Relaxed crystal structures

RhZrSbSe5 (P63mc), relaxed in r2SCAN+rVV10:
{"group": "P6_3mc", "cell": {"a": 3.775, "c": 30.299}, "sites": [["Rh", "2b", "1/3", "2/3", 0], ["Zr", "2b", "1/3", "2/3", 0.1876], ["Sb", "2b", "1/3", "2/3", 0.3909], ["Se", "2a", 0, 0, 0.1336], ["Se", "2a", 0, 0, 0.2426], ["Se", "2a", 0, 0, 0.4581], ["Se", "2b", "1/3", "2/3", 0.541], ["Se", "2b", "1/3", "2/3", 0.8379]]}

RhZrSbSe5 (P21/m), relaxed in r2SCAN+rVV10:
{"group": "P2_1/m", "cell": {"a": 7.847, "b": 3.785, "c": 14.375, "beta": 103.76}, "sites": [["Zr", "2e", 0.9427, 0.25, 0.1051], ["Rh", "2e", 0.8324, 0.75, 0.2835], ["Sb", "2e", 0.7333, 0.25, 0.4955], ["Se", "2e", 0.2166, 0.25, 0.0178], ["Se", "2e", 0.1121, 0.75, 0.2238], ["Se", "2e", 0.6706, 0.25, 0.1841], ["Se", "2e", -0.0321, 0.25, 0.3922], ["Se", "2e", 0.5855, 0.75, 0.3697]]}

RhZrSbSe5 (Pm), relaxed in r2SCAN+rVV10:
{"group": "Pm", "cell": {"a": 5.318, "b": 3.797, "c": 54.19, "beta": 92.59}, "sites": [["Rh", "1a", 0.012, 0, 0.0268], ["Sb", "1b", 0.7248, 0.5, 0.0415], ["Se", "1b", 0.3085, 0.5, 0.0126], ["Rh", "1b", 0.5164, 0.5, 0.0838], ["Se", "1a", 0.2156, 0, 0.069], ["Sb", "1a", 0.8206, 0, 0.0984], ["Rh", "1a", 0.0818, 0, 0.1401], ["Se", "1b", 0.3289, 0.5, 0.1249], ["Se", "1b", 0.8286, 0.5, 0.1553], ["Se", "1a", 0.3661, 0, 0.1799], ["Sb", "1b", 0.7445, 0.5, 0.203], ["Se", "1a", 1.1086, 0, 0.2147], ["Rh", "1b", 0.4865, 0.5, 0.9714], ["Sb", "1a", 0.1858, 0, 0.9567], ["Se", "1a", 0.7961, 0, 0.9855], ["Rh", "1a", 0.9384, 0, 0.9144], ["Se", "1b", 0.6513, 0.5, 0.9292], ["Sb", "1b", 0.2293, 0.5, 0.8997], ["Rh", "1b", 0.4521, 0.5, 0.858], ["Se", "1a", 0.7132, 0, 0.8732], ["Se", "1a", 0.1849, 0, 0.8428], ["Se", "1b", 0.6998, 0.5, 0.8183], ["Sb", "1a", 1.0569, 0, 0.7952], ["Se", "1b", 0.4103, 0.5, 0.7835], ["Zr", "1b", 0.2028, 0.5, 0.3527], ["Se", "1b", 0.6946, 0.5, 0.3339], ["Se", "1b", 0.4321, 0.5, 0.268], ["Se", "1b", 0.901, 0.5, 0.2681], ["Zr", "1a", 0.6774, 0, 0.2971], ["Se", "1a", 0.1859, 0, 0.3162], ["Se", "1a", 0.4431, 0, 0.3818], ["Se", "1a", 1.0024, 0, 0.3834], ["Zr", "1b", 1.0528, 0.5, 0.5267], ["Se", "1b", 0.545, 0.5, 0.5081], ["Se", "1b", 0.288, 0.5, 0.4424], ["Se", "1b", 0.7285, 0.5, 0.4408], ["Zr", "1a", 0.5277, 0, 0.4715], ["Se", "1a", 1.0355, 0, 0.49], ["Se", "1a", 0.2925, 0, 0.5558], ["Se", "1a", 0.852, 0, 0.5573], ["Zr", "1b", 0.9032, 0.5, 0.701], ["Se", "1b", 0.395, 0.5, 0.682], ["Se", "1b", 1.1374, 0.5, 0.6164], ["Se", "1b", 0.5781, 0.5, 0.6148], ["Zr", "1a", 0.3777, 0, 0.6455], ["Se", "1a", 0.886, 0, 0.6642], ["Se", "1a", 1.1539, 0, 0.7301], ["Se", "1a", 0.6851, 0, 0.7302]]}

RhSbSe (Pmn21), no spin, relaxed in r2SCAN+rVV10:
{"group": "Pmn2_1", "cell": {"a": 3.878, "b": 5.121, "c": 6.207}, "sites": [["Rh", "2a", 0, 0.2575, 0], ["Sb", "2a", 0, 0.0366, 0.6282], ["Se", "2a", 0, 0.4519, 0.3721]]}

Rh2Sb2Se5 (Cm), no spin, relaxed in r2SCAN+rVV10:
{"group": "Cm", "cell": {"a": 10.334, "b": 3.878, "c": 11.081, "beta": 100.01}, "sites": [["Rh", "2a", 0.991, 0, 0.146], ["Rh", "2a", 0.5097, 0, 0.8369], ["Se", "2a", 0.1146, 0, 0.9645], ["Sb", "2a", 0.3762, 0, 0.0141], ["Se", "2a", 0.6021, 0, 0.2721], ["Sb", "2a", 0.8493, 0, 0.3112], ["Se", "2a", 0.3693, 0, 0.4683], ["Se", "2a", 0.895, 0, 0.7189], ["Se", "2a", 0.6635, 0, 0.6782]]}

RhZrSbSe5 (P-1), relaxed in r2SCAN+rVV10:
{"group": "P-1", "cell": {"a": 6.624, "b": 9.647, "c": 7.713, "alpha": 63.61, "beta": 89.53, "gamma": 109.83}, "sites": [["Zr", "2i", 0.2153, 0.4296, -0.0067], ["Rh", "2i", 0.3985, 0.7935, -0.0001], ["Sb", "2i", 0.9347, 0.8605, 0.3434], ["Se", "2i", 0.3414, 0.9156, 0.2077], ["Se", "2i", 0.862, 0.1329, 0.2258], ["Se", "2i", 0.6346, 0.6818, 0.2326], ["Se", "2i", 0.462, 0.2901, 0.2363], ["Se", "2i", 0.0825, 0.5195, 0.235]]}

RhZrSbSe5 (Pm), no spin, relaxed in r2SCAN+rVV10:
{"group": "Pm", "cell": {"a": 8.816, "b": 3.787, "c": 14.419, "beta": 121.68}, "sites": [["Zr", "1a", 0.9427, 0, 0.1051], ["Rh", "1b", 0.8172, 0.5, 0.2426], ["Sb", "1a", 0.6749, 0, 0.4126], ["Se", "1a", 0.1787, 0, 0.0378], ["Se", "1b", 0.1216, 0.5, 0.2555], ["Se", "1a", 0.654, 0, 0.1101], ["Se", "1a", 0.9382, 0, 0.3773], ["Se", "1b", 0.5469, 0.5, 0.2597], ["Rh", "1b", 0.0395, 0.5, 0.9035], ["Zr", "1a", 0.1406, 0, 0.7727], ["Sb", "1b", 0.2485, 0.5, 0.5658], ["Se", "1b", 0.7955, 0.5, 0.9467], ["Se", "1a", 0.8549, 0, 0.7698], ["Se", "1b", 0.3324, 0.5, 0.9043], ["Se", "1b", -0.015, 0.5, 0.6001], ["Se", "1a", 0.4088, 0, 0.7135]]}

RhZrSbSe5 (Pm), relaxed in r2SCAN+rVV10:
{"group": "Pm", "cell": {"a": 5.276, "b": 3.755, "c": 57.297, "beta": 87.16}, "sites": [["Rh", "1a", 0.012, 0, 0.0267], ["Sb", "1b", 0.7074, 0.5, 0.0408], ["Se", "1b", 0.3224, 0.5, 0.013], ["Rh", "1b", 0.4639, 0.5, 0.0811], ["Se", "1a", 0.1767, 0, 0.0667], ["Sb", "1a", 0.7575, 0, 0.0943], ["Rh", "1a", -0.0426, 0, 0.1343], ["Se", "1b", 0.2631, 0.5, 0.122], ["Se", "1b", 0.6758, 0.5, 0.148], ["Se", "1a", 0.1355, 0, 0.1737], ["Sb", "1a", 0.7509, 0, 0.2038], ["Se", "1b", 0.9242, 0.5, 0.2301], ["Rh", "1b", 0.5403, 0.5, 0.9741], ["Sb", "1a", 0.251, 0, 0.96], ["Se", "1a", 0.8361, 0, 0.9878], ["Rh", "1a", 1.0508, 0, 0.9197], ["Se", "1b", 0.7483, 0.5, 0.9341], ["Sb", "1b", 0.3588, 0.5, 0.9065], ["Rh", "1b", 0.6018, 0.5, 0.8665], ["Se", "1a", 0.8942, 0, 0.8788], ["Se", "1a", 0.3348, 0, 0.8528], ["Se", "1b", 0.8224, 0.5, 0.8271], ["Sb", "1b", 0.4703, 0.5, 0.797], ["Se", "1a", 0.672, 0, 0.7707], ["Zr", "1a", 0.7111, 0, 0.3612], ["Se", "1a", 0.2219, 0, 0.3435], ["Se", "1a", 1.0141, 0, 0.2824], ["Se", "1a", 0.4603, 0, 0.2779], ["Zr", "1b", 0.2401, 0.5, 0.3086], ["Se", "1b", 0.7291, 0.5, 0.3264], ["Se", "1b", 0.9252, 0.5, 0.3889], ["Se", "1b", 0.4793, 0.5, 0.3905], ["Zr", "1a", 0.3911, 0, 0.5267], ["Se", "1a", -0.0986, 0, 0.509], ["Se", "1a", 0.7057, 0, 0.4464], ["Se", "1a", 0.1516, 0, 0.4448], ["Zr", "1b", -0.0802, 0.5, 0.4741], ["Se", "1b", 0.4095, 0.5, 0.4918], ["Se", "1b", 0.6053, 0.5, 0.5544], ["Se", "1b", 0.1594, 0.5, 0.556], ["Zr", "1a", 0.072, 0, 0.6922], ["Se", "1a", 0.5809, 0, 0.6744], ["Se", "1a", 0.3854, 0, 0.612], ["Se", "1a", -0.1687, 0, 0.6102], ["Zr", "1b", 0.6001, 0.5, 0.6396], ["Se", "1b", 0.091, 0.5, 0.6573], ["Se", "1b", 0.8177, 0.5, 0.7184], ["Se", "1b", 0.259, 0.5, 0.7229]]}

RhZrSbSe5 (Pm), relaxed in r2SCAN+rVV10:
{"group": "Pm", "cell": {"a": 5.295, "b": 3.77, "c": 92.25, "beta": 90.26}, "sites": [["Rh", "1a", 0.025, 0, 0.0162], ["Sb", "1b", 0.7305, 0.5, 0.0248], ["Se", "1b", 0.3278, 0.5, 0.0077], ["Rh", "1b", 0.5108, 0.5, 0.0496], ["Se", "1a", 0.2131, 0, 0.041], ["Sb", "1a", 0.8073, 0, 0.0582], ["Rh", "1a", 0.0273, 0, 0.0834], ["Se", "1b", 0.3207, 0.5, 0.0746], ["Sb", "1b", 0.7277, 0.5, 0.0917], ["Rh", "1b", 0.4935, 0.5, 0.1166], ["Se", "1a", 0.2208, 0, 0.1082], ["Se", "1a", 0.7771, 0, 0.124], ["Rh", "1a", -0.012, 0, 0.1477], ["Se", "1b", 0.281, 0.5, 0.1407], ["Se", "1b", 0.724, 0.5, 0.1569], ["Se", "1a", 0.2132, 0, 0.1714], ["Sb", "1a", 0.8225, 0, 0.1868], ["Se", "1b", 0.055, 0.5, 0.2039], ["Sb", "1b", -0.1951, 0.5, 0.2293], ["Se", "1a", 0.4943, 0, 0.221], ["Rh", "1b", 0.5224, 0.5, 0.9835], ["Sb", "1a", 0.2266, 0, 0.975], ["Se", "1a", 0.8266, 0, 0.992], ["Rh", "1a", 0.003, 0, 0.9501], ["Se", "1b", 0.7067, 0.5, 0.9587], ["Sb", "1b", 0.2982, 0.5, 0.9415], ["Rh", "1b", 0.5143, 0.5, 0.9163], ["Se", "1a", 0.809, 0, 0.9251], ["Sb", "1a", 0.2133, 0, 0.9081], ["Rh", "1a", -0.0247, 0, 0.8831], ["Se", "1b", 0.7039, 0.5, 0.8916], ["Se", "1b", 0.2577, 0.5, 0.8758], ["Rh", "1b", 0.4649, 0.5, 0.852], ["Se", "1a", 0.759, 0, 0.859], ["Se", "1a", 0.1995, 0, 0.8428], ["Se", "1b", 0.6864, 0.5, 0.8283], ["Sb", "1b", 0.2932, 0.5, 0.8129], ["Se", "1a", 0.523, 0, 0.7958], ["Sb", "1a", 0.2689, 0, 0.7704], ["Se", "1b", -0.0404, 0.5, 0.7787], ["Zr", "1a", 0.4513, 0, 0.3113], ["Se", "1a", -0.0499, 0, 0.3001], ["Se", "1a", 1.1825, 0, 0.2612], ["Se", "1a", 0.7014, 0, 0.2615], ["Zr", "1b", -0.0517, 0.5, 0.2785], ["Se", "1b", 0.4495, 0.5, 0.2898], ["Se", "1b", 1.224, 0.5, 0.3284], ["Se", "1b", 0.6676, 0.5, 0.3294], ["Zr", "1a", 0.6896, 0, 0.4137], ["Se", "1a", 1.1879, 0, 0.4028], ["Se", "1a", 0.9697, 0, 0.3631], ["Se", "1a", 0.4131, 0, 0.364], ["Zr", "1b", 1.1867, 0.5, 0.3812], ["Se", "1b", 0.6883, 0.5, 0.3921], ["Se", "1b", 0.9066, 0.5, 0.4318], ["Se", "1b", 0.4632, 0.5, 0.4309], ["Zr", "1a", -0.0718, 0, 0.5161], ["Se", "1a", 0.4266, 0, 0.5052], ["Se", "1a", 0.6517, 0, 0.4665], ["Se", "1a", 1.2083, 0, 0.4655], ["Zr", "1b", 0.4253, 0.5, 0.4836], ["Se", "1b", -0.0731, 0.5, 0.4945], ["Se", "1b", 0.7019, 0.5, 0.5333], ["Se", "1b", 0.1453, 0.5, 0.5342], ["Zr", "1a", 1.1672, 0, 0.6186], ["Se", "1a", 0.6656, 0, 0.6076], ["Se", "1a", 0.4473, 0, 0.568], ["Se", "1a", 0.8907, 0, 0.5689], ["Zr", "1b", 0.6643, 0.5, 0.5861], ["Se", "1b", 1.1659, 0.5, 0.597], ["Se", "1b", 0.3841, 0.5, 0.6367], ["Se", "1b", 0.9408, 0.5, 0.6357], ["Zr", "1a", 0.4051, 0, 0.7213], ["Se", "1a", -0.0963, 0, 0.71], ["Se", "1a", 0.1302, 0, 0.6714], ["Se", "1a", 0.6866, 0, 0.6703], ["Zr", "1b", -0.0972, 0.5, 0.6885], ["Se", "1b", 0.404, 0.5, 0.6996], ["Se", "1b", 1.1605, 0.5, 0.7382], ["Se", "1b", 0.6417, 0.5, 0.7386]]}

RhZrSbSe5 (P2/m), relaxed in r2SCAN+rVV10:
{"group": "P2/m", "cell": {"a": 8.216, "b": 3.778, "c": 13.133, "beta": 77.48}, "sites": [["Zr", "2m", 0.7346, 0, 0.1621], ["Rh", "2n", 0.2293, 0.5, 0.1634], ["Sb", "2n", 0.3239, 0.5, 0.337], ["Se", "2n", 0.649, 0.5, 0.3148], ["Se", "2n", 0.8159, 0.5, 0.0196], ["Se", "2m", 0.0262, 0, 0.224], ["Se", "2m", 0.4298, 0, 0.1257], ["Se", "2m", 0.2437, 0, 0.4717]]}

RhZrSbSe5 (C2/m), relaxed in r2SCAN+rVV10:
{"group": "C2/m", "cell": {"a": 14.568, "b": 3.788, "c": 14.555, "beta": 107.26}, "sites": [["Zr", "4i", 0.2202, 0, 0.1032], ["Rh", "4i", 0.6617, 0, 0.2772], ["Sb", "4i", 0.1021, 0, 0.4783], ["Se", "4i", 0.3685, 0, 0.0233], ["Se", "4i", 0.8135, 0, 0.2252], ["Se", "4i", 0.0723, 0, 0.1733], ["Se", "4i", 0.2366, 0, 0.3895], ["Se", "4i", 0.5255, 0, 0.3503]]}

RhZrSbSe5 (Pnma), relaxed in r2SCAN+rVV10:
{"group": "Pnma", "cell": {"a": 8.072, "b": 3.774, "c": 25.868}, "sites": [["Rh", "4c", 0.1327, 0.25, 0.046], ["Zr", "4c", 0.3322, 0.75, 0.1191], ["Sb", "4c", 0.6586, 0.25, 0.2084], ["Se", "4c", 0.0705, 0.25, 0.9523], ["Se", "4c", 0.3344, 0.75, 0.0225], ["Se", "4c", 0.1213, 0.25, 0.1459], ["Se", "4c", 0.5887, 0.25, 0.1122], ["Se", "4c", 0.4411, 0.75, 0.2303]]}

RhZrSbSe5 (C2/m), relaxed in r2SCAN+rVV10:
{"group": "C2/m", "cell": {"a": 14.517, "b": 3.79, "c": 29.339, "beta": 106.76}, "sites": [["Rh", "2a", 0, 0, 0], ["Rh", "2c", 0, 0, 0.5], ["Rh", "4i", 0.5758, 0, 0.4075], ["Zr", "4i", 0.4578, 0, 0.0832], ["Zr", "4i", 0.1378, 0, 0.3384], ["Sb", "4i", 0.9028, 0, 0.1957], ["Sb", "4i", 0.7033, 0, 0.2276], ["Se", "4i", 0.6011, 0, 0.0514], ["Se", "4i", 0.8537, 0, 0.0326], ["Se", "4i", 0.0424, 0, 0.1519], ["Se", "4i", 0.3134, 0, 0.1354], ["Se", "4i", 0.9791, 0, 0.3567], ["Se", "4i", 0.7383, 0, 0.3897], ["Se", "4i", 0.5575, 0, 0.2657], ["Se", "4i", 0.2864, 0, 0.288], ["Se", "4i", 0.444, 0, 0.4451], ["Se", "4i", 0.1372, 0, 0.4651]]}

GaZrSbSe5 (C2/m), no spin, relaxed in r2SCAN+rVV10:
{"group": "C2/m", "cell": {"a": 14.701, "b": 3.76, "c": 15.782, "beta": 107.22}, "sites": [["Ga", "4i", 0.2373, 0, 0.082], ["Zr", "4i", 0.6439, 0, 0.2589], ["Sb", "4i", 0.1016, 0, 0.4673], ["Se", "4i", 0.363, 0, 0.0079], ["Se", "4i", 0.794, 0, 0.2058], ["Se", "4i", 0.0442, 0, 0.168], ["Se", "4i", 0.2367, 0, 0.3916], ["Se", "4i", 0.505, 0, 0.36]]}

RhZrSbSe5 (Pnma), relaxed in r2SCAN+rVV10:
{"group": "Pnma", "cell": {"a": 14.841, "b": 3.774, "c": 14.096}, "sites": [["Rh", "4c", 0.0326, 0.25, 0.1086], ["Zr", "4c", 0.406, 0.25, 0.7705], ["Sb", "4c", 0.1447, 0.25, 0.5219], ["Se", "4c", 0.0169, 0.25, 0.3936], ["Se", "4c", 0.0573, 0.25, 0.8095], ["Se", "4c", 0.1893, 0.25, 0.1893], ["Se", "4c", 0.2751, 0.25, 0.9214], ["Se", "4c", 0.4099, 0.25, 0.5097]]}
